Relaxed point defects in MgHfAs2 (R-3m)

Each is one defect in a periodic cell, named by the atoms that it adds and removes. Nearby atoms may have rearranged, and its site needn't be the most stable one. Unless it was free, the lattice is the bulk crystal's, which may come from another functional.

One interstitial H atom (As16HHf8Mg8), relaxed in r2SCAN with the lattice free:
33
Lattice="3.8303 6.635 -0.004 3.862 -6.6533 0.0327 7.6339 4.4463 -12.8888" pbc="T T T"
Mg 9.564 7.762 -12.874
As 9.633 -1.012 -11.236
As 7.666 2.239 -11.215
As 11.497 2.153 -11.212
H 12.808 4.073 -11.239
As 9.637 5.533 -11.206
Hf 7.671 0.036 -9.595
Hf 5.808 3.279 -9.561
Hf 9.626 3.316 -9.639
Hf 7.691 6.635 -9.601
As 7.694 -2.199 -8.067
As 7.692 4.419 -8.051
As 5.764 1.105 -8.029
As 9.627 1.101 -8.04
Mg 5.764 -1.106 -6.4
Mg 3.837 2.249 -6.419
Mg 7.7 2.209 -6.401
Mg 5.751 5.541 -6.429
As 5.771 -3.305 -4.77
As 3.846 0.018 -4.777
As 7.681 0.001 -4.766
As 5.764 3.333 -4.775
Hf 5.779 -5.516 -3.208
Hf 3.85 -2.201 -3.201
Hf 7.676 -2.202 -3.203
Hf 5.763 1.119 -3.2
As 3.821 2.233 -1.655
As 5.731 5.555 -1.676
As 5.774 -1.091 -1.598
As 7.687 2.229 -1.628
Mg 3.77 -0.007 -0.101
Mg 5.722 3.38 -0.087
Mg 0.069 0.041 -0.006
